Relaxed surfaces of NaIn5Te8 (I-4m2)

Miller indices refer to the conventional cell with roughly a = 8.9 Å, c = 13.0 Å. A slab's termination, or an adsorbate's site, needn't be the most stable one. Unless it was free, the lattice is the bulk crystal's, which may come from another functional.

A (112) slab (15 In, 3 Na and 24 Te atoms), relaxed in r2SCAN+rVV10 with the first 20 atoms held:
42
Lattice="8.9826 0 0 0 12.5819 0 0 0 28.3697" pbc="T T F"
In 6.986 3.145 11.816
Te 0.39 1.77 11.921
Te 0.256 7.981 11.901
Te 4.492 1.69 11.979
Te 4.357 8.06 11.958
In 6.744 9.436 12.063
Te 2.43 10.812 13.922
Te 2.453 4.601 14.056
Na 0.171 0 14.185
In 0.171 6.291 14.185
In 4.662 6.464 14.185
In 4.662 12.409 14.185
Te 6.871 4.601 14.314
Te 6.895 10.812 14.447
In 2.58 9.436 16.307
Te 4.833 1.69 16.391
Te 8.934 1.77 16.448
Te 4.967 8.06 16.412
Te 0.086 7.981 16.469
In 2.338 3.145 16.553
Te 8.771 1.357 7.365
Te 4.573 1.938 7.768
In 1.984 2.77 8.02
Te 1.938 5.583 8.183
Te 6.746 4.411 9.349
Na 4.502 6.397 9.523
Te 6.798 10.857 9.593
In 4.448 12.527 9.728
In 0.146 12.558 9.748
Te 2.304 10.805 9.877
In 8.907 5.92 9.993
In 0.417 5.92 18.376
Te 7.02 10.805 18.492
In 4.877 12.527 18.641
In 0.196 12.558 18.622
Na 4.822 6.397 18.847
Te 2.526 10.857 18.777
Te 2.579 4.411 19.02
Te 7.386 5.583 20.187
In 7.341 2.77 20.35
Te 4.751 1.938 20.602
Te 0.554 1.357 21.005

A (112) slab (15 In, 3 Na and 24 Te atoms), relaxed in r2SCAN+rVV10 with the first 14 atoms held:
42
Lattice="8.9826 0 0 0 12.5819 0 0 0 26.432" pbc="T T F"
Te 6.836 4.521 11.901
Te 6.859 10.892 12.034
In 4.577 0 12.163
In 0.085 0.173 12.163
In 0.085 6.118 12.163
Na 4.577 6.291 12.163
Te 2.295 10.892 12.292
Te 2.318 4.521 12.426
In 6.986 3.145 14.285
Te 4.492 1.69 14.447
Te 0.39 1.77 14.39
Te 0.256 7.981 14.369
Te 4.357 8.06 14.427
In 6.744 9.436 14.532
Te 6.041 0.335 5.699
Te 6.648 4.525 7.314
Te 2.178 10.742 7.337
Na 8.487 12.324 7.337
Te 2.286 4.505 7.628
In 4.305 12.479 7.593
In 4.577 5.99 8.336
In 8.845 5.73 8.397
Te 4.679 1.622 9.846
Te 8.814 1.566 9.766
Te 4.878 8.26 9.766
In 2.354 9.518 9.815
Te 8.868 8.017 9.959
In 2.17 2.952 10.164
Te 2.552 4.654 16.192
Te 2.233 11.211 16.481
In 4.798 6.389 16.619
In 0.24 6.226 16.671
In 4.705 12.448 16.743
Te 6.956 4.528 16.767
Te 6.9 10.793 16.915
Na 8.846 0.509 17.292
In 2.54 8.997 18.072
In 2.552 2.866 18.456
Te 4.99 1.717 18.796
Te 0.101 7.944 18.783
Te 4.746 7.711 19.024
Te 0.124 2.665 19.411

A (100) slab (15 In, 3 Na and 24 Te atoms), relaxed in r2SCAN+rVV10:
42
Lattice="8.8968 0 0 0 12.8237 0 0 0 28.4976" pbc="T T F"
Te 4.448 7.894 6.974
Te 0 7.717 7.593
In 2.385 9.052 8.338
In 6.512 9.052 8.338
Na 0 0.495 9.262
Te 2.373 11.383 9.719
Te 6.523 11.383 9.719
Te 2.437 4.915 9.818
Te 6.46 4.915 9.818
In 0 6.121 10.085
Te 4.448 8.007 11.581
Te 4.448 1.577 11.827
In 2.294 9.737 12.006
In 6.603 9.737 12.006
Te 0 1.472 12.078
In 2.12 3.304 12.08
In 6.777 3.304 12.08
Te 0 8.049 12.258
In 4.448 0.185 14.249
Te 1.979 4.982 14.249
Te 6.918 4.982 14.249
Na 4.448 6.558 14.249
Te 2.035 11.477 14.249
Te 6.861 11.477 14.249
Te 0 8.049 16.239
Te 0 1.472 16.419
In 2.12 3.304 16.418
In 6.777 3.304 16.418
In 2.294 9.737 16.491
In 6.603 9.737 16.491
Te 4.448 1.577 16.671
Te 4.448 8.007 16.917
In 0 6.121 18.413
Te 2.437 4.915 18.68
Te 6.46 4.915 18.68
Te 2.373 11.383 18.779
Te 6.523 11.383 18.779
Na 0 0.495 19.236
In 2.385 9.052 20.16
In 6.512 9.052 20.16
Te 0 7.717 20.905
Te 4.448 7.894 21.524

A (114) slab (20 In, 4 Na and 32 Te atoms), relaxed in r2SCAN+rVV10 with the first 22 atoms held:
56
Lattice="12.5819 0 0 6.291 14.1215 0 0 0 27.8058" pbc="T T F"
Te 7.981 10.721 11.65
Te 10.892 3.719 11.764
Te 4.521 3.839 11.827
In 6.118 12.775 12.475
In 12.754 12.775 12.475
Te 10.812 7.588 13.123
Te 4.601 7.709 13.185
Te 1.69 0.707 13.299
Te 8.06 0.686 13.433
In 15.727 10.126 13.825
Na 6.291 2.911 13.903
In 12.582 2.911 13.903
In 9.436 9.818 13.981
Te 8.06 5.137 14.372
Te 14.272 5.116 14.507
Te 10.892 12.235 14.621
Te 17.103 12.356 14.683
In 6.464 7.169 15.331
In 12.409 7.169 15.331
Te 4.521 1.983 15.979
Te 10.892 2.104 16.042
Te 14.272 9.223 16.156
Te 5.044 4.588 7.406
Te 1.888 1.867 8.674
In 3.595 6.426 8.688
Te 8.177 2.21 8.824
Te 13.37 6.259 8.853
Te 4.302 9.021 9.228
Na 7.906 12.992 9.351
In 12.941 3.752 9.843
In 6.501 4.215 9.754
Te 17.403 13.29 10.127
Te 11.115 13.329 10.262
Te 8.109 6.357 10.603
Na 12.646 8.373 10.88
In 9.403 1.203 11.028
In 3.468 1.473 10.967
In 6.334 8.387 10.999
Te 14.338 10.734 11.528
Na 7.369 12.241 15.784
Te 7.988 9.285 16.305
In 9.624 4.664 16.599
In 12.706 11.516 16.691
In 2.908 4.328 16.817
Te 14.756 13.43 17.135
Te 4.879 6.222 17.633
Te 11.217 6.563 17.728
In 12.866 2.035 17.964
In 5.869 3.63 18.028
In 3.798 0.089 18.165
Te 7.381 13.639 18.507
Te 11.014 11.692 18.843
In 7.335 0.833 19.012
Te 8.464 3.523 19.01
Te 14.24 3.975 19.239
Te 4.956 1.842 20.126

A (110) slab (20 In, 4 Na and 32 Te atoms), relaxed in r2SCAN+rVV10 with the first 20 atoms held:
56
Lattice="8.9826 0 0 0.3419 17.962 0 0 0 27.3227" pbc="T T F"
In 4.491 0 11.759
In 4.662 8.981 11.759
Na 0 0 11.931
In 4.577 4.491 11.931
Na 0.171 8.981 11.931
In 4.748 13.472 11.931
In 0.085 4.491 12.104
In 0.256 13.472 12.104
Te 4.662 2.206 13.622
Te 4.492 6.775 13.622
Te 4.833 11.187 13.622
Te 4.662 15.756 13.622
Te 8.763 2.264 13.701
Te 0.39 6.717 13.701
Te 8.934 11.245 13.701
Te 0.561 15.698 13.701
In 2.168 2.368 15.077
In 6.986 6.613 15.077
In 2.338 11.349 15.077
In 7.157 15.594 15.077
Te 4.694 3.13 6.945
Te 4.456 5.849 6.949
Te 4.864 12.112 6.945
Te 4.626 14.831 6.947
In 3.045 2.489 9.045
In 6.113 6.491 9.042
In 3.215 11.47 9.045
In 6.283 15.472 9.042
Te 6.622 0.012 9.863
Te 2.531 8.968 9.865
Te 6.793 8.994 9.863
Te 2.702 17.949 9.864
Te 6.877 4.097 10.239
Te 2.276 4.883 10.24
Te 7.048 13.078 10.239
Te 2.448 13.864 10.24
Te 6.552 0.071 16.385
Te 2.593 8.904 16.406
Te 6.724 9.052 16.386
Te 2.764 17.885 16.406
Te 6.571 4.361 16.585
Te 2.591 4.613 16.618
Te 6.744 13.339 16.582
Te 2.765 13.593 16.619
In 8.978 0.014 17.834
In 9.15 8.994 17.835
In 0.087 4.47 17.912
In 0.26 13.45 17.91
Na 3.017 2.154 18.58
In 5.807 6.822 18.637
Na 3.188 11.134 18.581
In 5.975 15.799 18.633
Te 8.903 6.762 19.534
Te 9.073 15.743 19.531
Te 0.047 2.212 19.586
Te 0.217 11.193 19.586
